Relaxed structures: In0.75Ga0.25As0.5P0.5/In0.75Al0.25As on InP(001)

Each layer is strained to the substrate's lattice, and an alloy is one quasirandom cell.

A superlattice of the two layers (Al5As36Ga6In37P12), relaxed in r2SCAN:
96
Lattice="8.3226 0 0 0 8.3226 0 0 0 35.8097" pbc="T T T"
In 8.295 0.025 0.745
Ga 4.184 0.019 0.767
In 4.214 4.14 0.795
In 8.253 4.121 0.834
As 2.178 0.012 2.174
As 6.14 0.107 2.271
As 2.089 4.156 2.278
P 6.214 4.046 2.357
In 6.219 6.21 3.707
In 2.132 2.059 3.796
Ga 6.189 2.116 3.758
In 2.108 6.272 3.767
P 8.208 2.084 5.048
P 8.307 6.238 5.134
P 4.272 2.095 5.241
As 4.185 6.233 5.346
In 8.255 0.021 6.526
Ga 4.237 0.076 6.577
Ga 4.189 4.091 6.631
In 8.307 4.14 6.569
As 2.171 0.031 7.918
P 2.186 4.132 7.947
P 6.152 0.019 7.954
P 6.146 4.146 7.979
In 2.153 6.214 9.446
In 6.18 6.259 9.407
In 2.095 2.11 9.492
In 6.223 2.067 9.45
P 8.305 2.085 10.891
As 8.303 6.234 10.917
As 4.176 2.002 11.066
As 4.194 6.331 11.1
In 8.301 0.062 12.423
In 8.244 4.094 12.43
Ga 4.187 0.029 12.511
In 4.232 4.147 12.552
As 2.163 0.025 13.889
As 2.04 4.156 13.933
As 6.165 0.117 13.984
P 6.278 4.05 14.048
In 6.268 6.211 15.406
In 2.056 6.255 15.443
In 2.102 2.09 15.49
Ga 6.228 2.131 15.46
P 8.216 2.071 16.81
P 4.273 2.191 16.88
P 8.313 6.258 16.899
As 4.173 6.138 16.96
In 8.288 0.025 18.336
In 4.192 0.062 18.311
Al 4.186 4.098 18.32
In 8.306 4.141 18.318
As 2.096 0.011 19.85
As 2.196 4.134 19.762
As 6.133 4.15 19.797
As 6.223 0.003 19.908
In 2.139 2.096 21.4
In 6.186 2.107 21.418
In 2.153 6.214 21.386
In 6.179 6.209 21.406
As 0.004 2.089 22.874
As 8.322 6.231 22.877
As 4.159 2.079 23.073
As 4.173 6.237 23.095
Al 4.177 0.013 24.437
In 8.299 0.008 24.435
Al 4.177 4.143 24.429
In 8.299 4.151 24.435
As 2.182 4.159 25.824
As 6.125 0.097 25.943
As 6.132 4.06 25.914
As 2.187 8.32 25.853
In 2.134 2.097 27.406
Al 6.184 2.098 27.401
In 2.141 6.221 27.401
In 6.184 6.224 27.398
As 8.222 2.094 28.784
As 4.261 2.181 28.949
As 0.003 6.23 28.875
As 4.162 6.14 29.04
In 4.168 0.019 30.441
In 8.312 0.023 30.385
Al 4.175 4.142 30.445
In 8.306 4.139 30.433
As 2.187 4.151 31.892
As 6.132 4.161 31.915
As 2.062 0.001 31.967
As 6.258 8.316 31.97
In 2.116 2.092 33.508
In 6.205 2.083 33.498
In 2.111 6.222 33.529
In 6.216 6.233 33.514
As 8.315 2.112 35.004
As 4.167 1.99 35.118
As 8.307 6.2 35.062
As 4.183 6.33 35.152
